Relaxed structures: I4/mmm Pt2Si(101) on Fm-3m Ir(111)

4 cells of Pt2Si(101) on 9 of Ir(111), with [1-1-1] along [10-1]; the film is strained by +3.2% and −1.4% in the plane and −1.0% along its normal. The learned potential PET-MAD placed the film on the substrate, for up to three pairs of terminations. DFT then relaxed up to 6 Å on each side of the interface, with the rest of the substrate held and the rest of the film rigid, and the same atoms of each slab alone.

The strained slab of I4/mmm Pt2Si(101) alone (32 Pt and 16 Si atoms), relaxed in r2SCAN+rVV10:
48
Lattice="8.1302 0 0 -4.0651 7.0409 0 0 0 24" pbc="T T F"
Pt 3.386 0.413 6.634
Pt 7.451 0.413 6.633
Pt 1.353 3.934 6.634
Pt 5.418 3.934 6.634
Si -0.676 2.762 7.088
Si 3.389 2.762 7.088
Si -2.708 6.282 7.088
Si 1.357 6.282 7.088
Pt 1.36 1.585 8.004
Pt 5.425 1.586 8.004
Pt -0.673 5.106 8.004
Pt 3.392 5.106 8.004
Pt -0.664 2.767 9.585
Pt 3.401 2.767 9.585
Pt -2.697 6.287 9.585
Pt 1.368 6.287 9.585
Si 1.374 1.596 10.392
Si 5.439 1.596 10.392
Si -0.659 5.116 10.392
Si 3.406 5.116 10.392
Pt 3.407 0.425 11.178
Pt 7.472 0.425 11.178
Pt 1.375 3.945 11.178
Pt 5.44 3.945 11.178
Pt 1.489 1.666 12.821
Pt 5.554 1.666 12.821
Pt -0.543 5.186 12.821
Pt 3.522 5.186 12.821
Si 3.526 0.494 13.612
Si 7.591 0.494 13.612
Si 1.493 4.015 13.612
Si 5.559 4.015 13.612
Pt -0.527 2.848 14.426
Pt 3.538 2.848 14.426
Pt -2.56 6.368 14.426
Pt 1.506 6.368 14.426
Pt 3.548 0.508 16
Pt 7.613 0.508 16
Pt 1.515 4.029 16
Pt 5.58 4.029 16
Si -0.519 2.856 16.955
Si 3.546 2.856 16.955
Si -2.551 6.376 16.955
Si 1.514 6.376 16.955
Pt 1.513 1.682 17.39
Pt 5.578 1.682 17.39
Pt -0.52 5.202 17.39
Pt 3.545 5.202 17.39
